Relaxed structures from a DFT study of N on C's site at the 30° Shockley partial in C (Fd-3m)

They can include metastable forms and reference structures, such as a clean host or a free molecule. Learned potentials proposed many of the starting structures, and made any amorphous part.

Carriers that the clean core traps (C576, charge +2), relaxed in r2SCAN:
576
Lattice="13.4648 -12.3769 0.6472 12.7765 12.3769 -0.4994 0 0 10.0687" pbc="T T T"
C 7.856 5.92 -0.177
C 10.811 3.854 -0.059
C 16.621 4.381 -0.079
C 12.254 5.911 -0.056
C 16.609 5.914 -0.089
C 9.326 6.43 -0.111
C 13.709 6.42 -0.052
C 18.055 6.432 -0.13
C 9.34 7.984 -0.093
C 9.401 1.784 -0.025
C 13.776 1.801 0.009
C 10.847 2.31 -0.018
C 15.213 2.319 -0.014
C 15.18 3.861 -0.047
C 12.266 4.367 -0.047
C 13.717 7.963 -0.037
C 10.814 8.486 -0.044
C 15.167 8.47 -0.046
C 10.854 10.032 0.008
C 15.191 10.011 -0.008
C 12.326 10.545 0.03
C 8.115 -0.291 0.133
C 12.399 -0.261 0.084
C 9.508 0.238 0.076
C 8.141 -1.853 0.206
C 18.382 -4.36 0.308
C 6.735 -3.941 0.311
C 6.733 -2.454 0.302
C 5.278 -4.428 0.373
C 19.855 -3.83 0.378
C 19.855 -2.253 0.36
C 3.849 -1.86 0.466
C 21.375 -1.772 0.603
C 3.884 -0.28 0.559
C 2.502 0.251 0.624
C 2.628 1.816 0.745
C 25.877 -0.263 0.764
C 24.457 0.265 0.801
C 4.128 2.317 0.805
C 21.503 -0.219 0.871
C 4.161 3.865 0.866
C 21.669 2.387 0.994
C 21.683 3.912 1.01
C 5.643 4.359 0.979
C 7.121 6.446 1.045
C 20.232 1.903 1.115
C 8.605 3.844 1.138
C 18.789 4.411 1.109
C 18.782 5.931 1.105
C 6.024 -0.435 1.201
C 7.181 1.746 1.155
C 15.95 1.811 1.246
C 8.637 2.295 1.187
C 17.379 2.339 1.2
C 13.002 3.855 1.222
C 17.352 3.877 1.168
C 10.068 4.365 1.177
C 14.449 4.369 1.212
C 10.06 5.915 1.166
C 14.436 5.909 1.202
C 11.524 6.424 1.197
C 15.884 6.421 1.183
C 11.536 7.971 1.216
C 15.887 7.955 1.193
C 12.998 8.479 1.232
C 14.58 -0.256 1.331
C 18.894 -0.208 1.312
C 11.659 0.251 1.333
C 16.012 0.266 1.304
C 11.593 1.796 1.265
C 13.037 2.312 1.257
C 13.033 10.024 1.277
C 14.489 10.537 1.277
C 11.75 -10.542 1.388
C 13.206 -10.029 1.388
C 13.241 -8.484 1.433
C 14.703 -7.976 1.449
C 13.237 -3.86 1.443
C 13.202 -2.317 1.408
C 10.289 -1.816 1.419
C 14.646 -1.801 1.4
C 10.227 -0.27 1.36
C 7.345 0.203 1.352
C 10.352 -7.96 1.472
C 10.355 -6.426 1.482
C 14.715 -6.429 1.468
C 11.803 -5.914 1.463
C 16.179 -5.92 1.499
C 11.79 -4.374 1.453
C 16.171 -4.37 1.487
C 8.887 -3.882 1.497
C 17.633 -3.849 1.527
C 8.86 -2.344 1.465
C 17.602 -2.3 1.478
C 6.007 -1.908 1.55
C 19.058 -1.751 1.51
C 20.215 0.431 1.464
C 19.118 -6.45 1.62
C 7.457 -5.936 1.559
C 7.449 -4.416 1.556
C 20.596 -4.364 1.686
C 4.556 -3.917 1.655
C 4.57 -2.392 1.671
C 22.078 -3.87 1.798
C 4.736 0.214 1.794
C 22.111 -2.322 1.859
C 23.611 -1.821 1.919
C 1.782 -0.27 1.864
C 0.362 0.258 1.901
C 23.737 -0.256 2.041
C 22.355 0.275 2.105
C 4.864 1.767 2.062
C 22.39 1.855 2.199
C 6.384 2.248 2.304
C 6.384 3.825 2.287
C 20.961 4.423 2.292
C 7.856 5.92 2.34
C 19.506 2.449 2.362
C 19.504 3.936 2.353
C 7.857 4.355 2.357
C 16.624 4.38 2.438
C 16.611 5.914 2.428
C 9.326 6.431 2.407
C 18.057 6.431 2.387
C 9.339 7.986 2.426
C 18.124 0.286 2.531
C 9.392 1.783 2.495
C 13.779 1.801 2.526
C 18.098 1.848 2.458
C 10.844 2.307 2.5
C 15.216 2.318 2.503
C 10.81 3.853 2.458
C 15.182 3.86 2.47
C 12.265 4.366 2.471
C 12.254 5.911 2.461
C 13.71 6.421 2.465
C 13.719 7.965 2.48
C 10.813 8.487 2.475
C 15.172 8.473 2.47
C 10.851 10.033 2.528
C 15.203 10.016 2.506
C 13.913 -10.55 2.635
C 12.406 -0.26 2.6
C 16.731 -0.243 2.588
C 9.468 0.24 2.607
C 13.84 0.256 2.58
C 12.322 10.545 2.55
C 11.048 -10.016 2.673
C 15.385 -10.037 2.657
C 11.072 -8.475 2.711
C 15.425 -8.491 2.709
C 12.522 -7.968 2.701
C 12.53 -6.425 2.717
C 13.985 -5.916 2.721
C 9.618 -4.386 2.743
C 13.973 -4.372 2.711
C 11.059 -3.865 2.712
C 15.428 -3.858 2.724
C 11.026 -2.324 2.678
C 15.391 -2.314 2.683
C 8.118 -1.835 2.728
C 12.463 -1.806 2.655
C 16.838 -1.789 2.689
C 8.023 -0.299 2.662
C 16.899 -7.989 2.757
C 8.184 -6.436 2.795
C 16.913 -6.435 2.776
C 9.63 -5.919 2.753
C 18.383 -5.925 2.842
C 18.383 -4.361 2.825
C 6.716 -3.899 2.833
C 6.699 -2.353 2.824
C 5.275 -4.419 2.891
C 19.858 -3.833 2.894
C 19.863 -2.264 2.874
C 3.883 -1.859 2.98
C 21.397 -1.781 3.109
C 3.989 -0.3 3.064
C 2.549 0.246 3.123
C 20.27 0.427 3.175
C 25.867 -0.262 3.292
C 21.583 -0.225 3.322
C 24.446 0.266 3.329
C 2.64 1.812 3.257
C 4.133 2.309 3.318
C 4.164 3.862 3.38
C 20.257 1.9 3.539
C 21.679 2.394 3.492
C 21.688 3.915 3.522
C 5.644 4.357 3.494
C 18.789 4.411 3.636
C 18.782 5.932 3.63
C 7.12 6.446 3.563
C 7.159 1.739 3.682
C 8.63 2.289 3.706
C 17.377 2.339 3.723
C 8.602 3.841 3.656
C 13.002 3.855 3.738
C 17.351 3.878 3.691
C 10.067 4.363 3.695
C 14.449 4.369 3.729
C 10.06 5.914 3.683
C 14.436 5.909 3.719
C 11.524 6.423 3.714
C 15.883 6.42 3.7
C 11.537 7.97 3.732
C 15.885 7.953 3.711
C 12.999 8.478 3.748
C 18.97 -0.207 3.763
C 11.663 0.251 3.842
C 16.005 0.264 3.831
C 11.594 1.796 3.78
C 15.949 1.811 3.769
C 13.037 2.312 3.773
C 13.035 10.024 3.791
C 14.493 10.537 3.79
C 11.746 -10.541 3.909
C 13.204 -10.029 3.908
C 13.201 -2.317 3.926
C 10.29 -1.816 3.93
C 14.645 -1.801 3.919
C 10.234 -0.269 3.868
C 14.576 -0.256 3.857
C 7.269 0.202 3.937
C 13.24 -8.483 3.951
C 10.354 -7.958 3.988
C 14.702 -7.975 3.967
C 10.356 -6.425 3.999
C 14.715 -6.428 3.985
C 11.803 -5.914 3.98
C 16.179 -5.918 4.016
C 11.79 -4.374 3.971
C 16.172 -4.368 4.004
C 8.888 -3.883 4.008
C 13.237 -3.86 3.961
C 17.637 -3.846 4.043
C 8.862 -2.344 3.976
C 17.609 -2.294 3.993
C 19.08 -1.744 4.017
C 19.119 -6.451 4.136
C 7.457 -5.937 4.069
C 7.45 -4.416 4.063
C 20.595 -4.362 4.204
C 4.551 -3.92 4.178
C 4.56 -2.399 4.207
C 5.982 -1.905 4.16
C 22.075 -3.867 4.319
C 22.106 -2.314 4.381
C 23.599 -1.816 4.442
C 1.794 -0.271 4.37
C 4.657 0.22 4.377
C 0.372 0.258 4.407
C 5.969 -0.432 4.524
C 23.691 -0.251 4.576
C 22.251 0.295 4.635
C 4.843 1.776 4.59
C 22.356 1.854 4.719
C 6.376 2.26 4.825
C 6.381 3.828 4.805
C 20.963 4.414 4.808
C 19.539 2.348 4.875
C 19.523 3.894 4.866
C 7.856 4.356 4.874
C 7.856 5.92 4.857
C 16.609 5.914 4.946
C 9.326 6.43 4.923
C 18.055 6.432 4.904
C 9.34 7.984 4.942
C 18.216 0.294 5.038
C 9.401 1.784 5.01
C 13.776 1.801 5.044
C 18.12 1.83 4.971
C 10.847 2.31 5.016
C 15.213 2.319 5.021
C 10.811 3.854 4.975
C 15.18 3.861 4.987
C 12.266 4.367 4.988
C 16.621 4.381 4.956
C 12.254 5.911 4.978
C 13.709 6.42 4.982
C 13.717 7.963 4.998
C 10.814 8.486 4.99
C 15.167 8.47 4.988
C 10.854 10.032 5.042
C 15.191 10.011 5.026
C 13.917 -10.55 5.149
C 12.399 -0.261 5.119
C 16.771 -0.245 5.092
C 9.508 0.238 5.111
C 13.833 0.255 5.099
C 12.326 10.545 5.064
C 11.035 -10.021 5.193
C 15.388 -10.038 5.171
C 11.066 -8.478 5.229
C 15.426 -8.492 5.224
C 12.52 -7.969 5.219
C 12.529 -6.426 5.234
C 13.985 -5.916 5.238
C 13.974 -4.371 5.229
C 11.057 -3.865 5.229
C 15.429 -3.857 5.241
C 11.023 -2.323 5.196
C 15.394 -2.312 5.199
C 8.141 -1.853 5.241
C 12.46 -1.806 5.173
C 16.847 -1.788 5.203
C 8.115 -0.291 5.168
C 16.9 -7.991 5.273
C 8.182 -6.436 5.312
C 16.913 -6.436 5.292
C 9.628 -5.919 5.271
C 9.615 -4.385 5.261
C 18.382 -4.36 5.342
C 6.735 -3.941 5.346
C 6.733 -2.454 5.337
C 18.383 -5.925 5.359
C 5.278 -4.428 5.407
C 19.855 -3.83 5.412
C 19.855 -2.253 5.395
C 3.849 -1.86 5.5
C 21.375 -1.772 5.637
C 3.884 -0.28 5.593
C 2.502 0.251 5.658
C 25.877 -0.263 5.798
C 24.457 0.265 5.835
C 2.628 1.816 5.78
C 4.128 2.317 5.84
C 21.503 -0.219 5.905
C 4.161 3.865 5.901
C 21.669 2.387 6.028
C 21.683 3.912 6.044
C 5.643 4.359 6.013
C 20.232 1.903 6.149
C 18.789 4.411 6.143
C 18.782 5.931 6.14
C 7.121 6.446 6.079
C 6.024 -0.435 6.236
C 7.181 1.746 6.189
C 8.637 2.295 6.221
C 17.379 2.339 6.234
C 8.605 3.844 6.172
C 17.352 3.877 6.202
C 10.068 4.365 6.212
C 14.449 4.369 6.246
C 10.06 5.915 6.2
C 14.436 5.909 6.237
C 11.524 6.424 6.231
C 15.884 6.421 6.217
C 15.887 7.955 6.227
C 18.894 -0.208 6.347
C 16.012 0.266 6.339
C 11.593 1.796 6.299
C 15.95 1.811 6.28
C 13.037 2.312 6.291
C 13.002 3.855 6.256
C 11.536 7.971 6.25
C 12.998 8.479 6.266
C 13.033 10.024 6.311
C 14.489 10.537 6.311
C 11.75 -10.542 6.423
C 13.206 -10.029 6.422
C 13.202 -2.317 6.442
C 14.646 -1.801 6.434
C 10.227 -0.27 6.395
C 14.58 -0.256 6.366
C 7.345 0.203 6.387
C 11.659 0.251 6.368
C 13.241 -8.484 6.467
C 10.352 -7.96 6.506
C 14.703 -7.976 6.483
C 10.355 -6.426 6.517
C 14.715 -6.429 6.502
C 11.803 -5.914 6.497
C 16.178 -5.92 6.533
C 11.79 -4.374 6.487
C 16.171 -4.37 6.522
C 8.887 -3.882 6.531
C 13.237 -3.86 6.477
C 8.86 -2.344 6.499
C 17.602 -2.3 6.512
C 10.289 -1.816 6.453
C 19.058 -1.751 6.544
C 20.215 0.43 6.498
C 7.457 -5.936 6.594
C 7.449 -4.416 6.59
C 17.633 -3.849 6.561
C 6.007 -1.908 6.584
C 19.118 -6.45 6.654
C 20.596 -4.364 6.72
C 4.556 -3.917 6.689
C 4.57 -2.392 6.705
C 22.078 -3.87 6.833
C 4.736 0.214 6.828
C 22.111 -2.322 6.893
C 1.782 -0.27 6.898
C 0.362 0.258 6.935
C 23.611 -1.821 6.954
C 23.737 -0.256 7.075
C 22.355 0.275 7.14
C 4.864 1.767 7.096
C 22.39 1.855 7.233
C 6.384 2.248 7.339
C 6.384 3.825 7.321
C 20.961 4.423 7.326
C 19.506 2.449 7.397
C 19.504 3.936 7.388
C 7.857 4.355 7.391
C 7.856 5.92 7.374
C 9.326 6.431 7.441
C 18.057 6.431 7.421
C 9.392 1.783 7.53
C 18.098 1.848 7.493
C 10.844 2.307 7.535
C 15.216 2.318 7.538
C 10.81 3.853 7.493
C 15.182 3.86 7.504
C 12.265 4.366 7.505
C 16.624 4.38 7.473
C 12.254 5.911 7.495
C 16.611 5.914 7.463
C 13.71 6.421 7.499
C 9.339 7.986 7.46
C 13.719 7.965 7.514
C 10.813 8.487 7.509
C 15.172 8.473 7.504
C 15.203 10.016 7.541
C 12.406 -0.26 7.635
C 16.731 -0.243 7.623
C 9.468 0.24 7.641
C 13.84 0.256 7.615
C 18.124 0.286 7.566
C 13.779 1.801 7.56
C 10.851 10.033 7.562
C 12.322 10.545 7.585
C 13.913 -10.55 7.669
C 11.048 -10.016 7.707
C 15.385 -10.037 7.691
C 11.072 -8.475 7.745
C 15.425 -8.491 7.744
C 12.522 -7.968 7.736
C 13.973 -4.372 7.746
C 11.059 -3.865 7.746
C 11.026 -2.324 7.713
C 15.391 -2.314 7.717
C 12.463 -1.806 7.69
C 16.838 -1.789 7.724
C 8.023 -0.299 7.696
C 16.899 -7.989 7.792
C 8.184 -6.436 7.829
C 12.53 -6.425 7.751
C 16.913 -6.435 7.81
C 9.63 -5.919 7.788
C 13.985 -5.916 7.755
C 9.618 -4.386 7.778
C 15.428 -3.858 7.758
C 8.118 -1.835 7.763
C 18.383 -5.925 7.876
C 5.275 -4.419 7.925
C 18.383 -4.361 7.859
C 6.716 -3.899 7.867
C 19.858 -3.833 7.928
C 6.699 -2.353 7.858
C 19.863 -2.264 7.909
C 3.883 -1.859 8.015
C 21.396 -1.781 8.143
C 3.989 -0.3 8.098
C 2.549 0.246 8.158
C 20.27 0.427 8.209
C 25.867 -0.262 8.326
C 2.64 1.812 8.291
C 21.583 -0.225 8.357
C 24.446 0.266 8.364
C 4.133 2.309 8.352
C 4.164 3.862 8.415
C 21.679 2.394 8.526
C 5.644 4.357 8.529
C 20.257 1.9 8.574
C 21.688 3.915 8.556
C 7.12 6.446 8.597
C 7.159 1.739 8.716
C 8.63 2.289 8.741
C 8.602 3.841 8.69
C 17.351 3.878 8.725
C 10.067 4.363 8.729
C 18.789 4.411 8.67
C 10.06 5.914 8.717
C 18.782 5.932 8.664
C 11.524 6.423 8.748
C 15.883 6.42 8.734
C 15.885 7.953 8.745
C 18.97 -0.207 8.797
C 11.594 1.796 8.815
C 15.949 1.811 8.803
C 13.037 2.312 8.807
C 17.377 2.339 8.757
C 13.002 3.855 8.773
C 14.449 4.369 8.763
C 14.436 5.909 8.753
C 11.537 7.97 8.767
C 12.999 8.478 8.782
C 13.035 10.024 8.825
C 14.493 10.537 8.824
C 11.746 -10.541 8.944
C 13.204 -10.029 8.942
C 10.234 -0.269 8.902
C 14.576 -0.256 8.891
C 11.663 0.251 8.877
C 16.005 0.264 8.866
C 13.24 -8.483 8.986
C 10.354 -7.958 9.022
C 14.702 -7.975 9.001
C 10.356 -6.425 9.034
C 14.715 -6.428 9.02
C 11.803 -5.914 9.014
C 11.79 -4.374 9.005
C 16.172 -4.368 9.039
C 8.888 -3.883 9.042
C 13.237 -3.86 8.995
C 8.862 -2.344 9.011
C 13.201 -2.317 8.961
C 17.609 -2.294 9.027
C 10.29 -1.816 8.965
C 14.645 -1.801 8.953
C 7.269 0.202 8.971
C 7.457 -5.937 9.104
C 16.179 -5.918 9.05
C 7.45 -4.416 9.097
C 17.637 -3.846 9.078
C 19.08 -1.744 9.051
C 19.119 -6.451 9.171
C 20.595 -4.362 9.239
C 4.551 -3.92 9.212
C 4.56 -2.399 9.241
C 5.982 -1.905 9.194
C 22.075 -3.867 9.353
C 22.106 -2.314 9.415
C 1.794 -0.271 9.404
C 4.657 0.22 9.411
C 0.372 0.258 9.442
C 23.599 -1.817 9.476
C 5.969 -0.432 9.558
C 23.691 -0.251 9.61
C 4.843 1.776 9.625
C 22.251 0.295 9.67
C 22.356 1.854 9.753
C 6.381 3.828 9.839
C 20.963 4.414 9.843
C 6.376 2.26 9.859
C 19.539 2.348 9.91
C 19.523 3.894 9.901
C 7.856 4.356 9.908
C 18.12 1.83 10.005
C 16.771 -0.245 10.126
C 13.833 0.255 10.133
C 18.216 0.295 10.072
C 13.917 -10.55 10.183
C 11.035 -10.021 10.227
C 15.388 -10.038 10.206
C 11.023 -2.323 10.23
C 15.394 -2.312 10.233
C 12.46 -1.806 10.207
C 16.847 -1.788 10.238
C 11.066 -8.478 10.263
C 15.426 -8.492 10.259
C 12.52 -7.969 10.253
C 16.9 -7.991 10.308
C 8.182 -6.436 10.346
C 12.529 -6.426 10.269
C 16.913 -6.436 10.327
C 9.628 -5.919 10.305
C 13.985 -5.916 10.273
C 9.615 -4.385 10.295
C 13.974 -4.371 10.263
C 11.057 -3.865 10.263
C 15.429 -3.857 10.275
C 18.383 -5.925 10.393
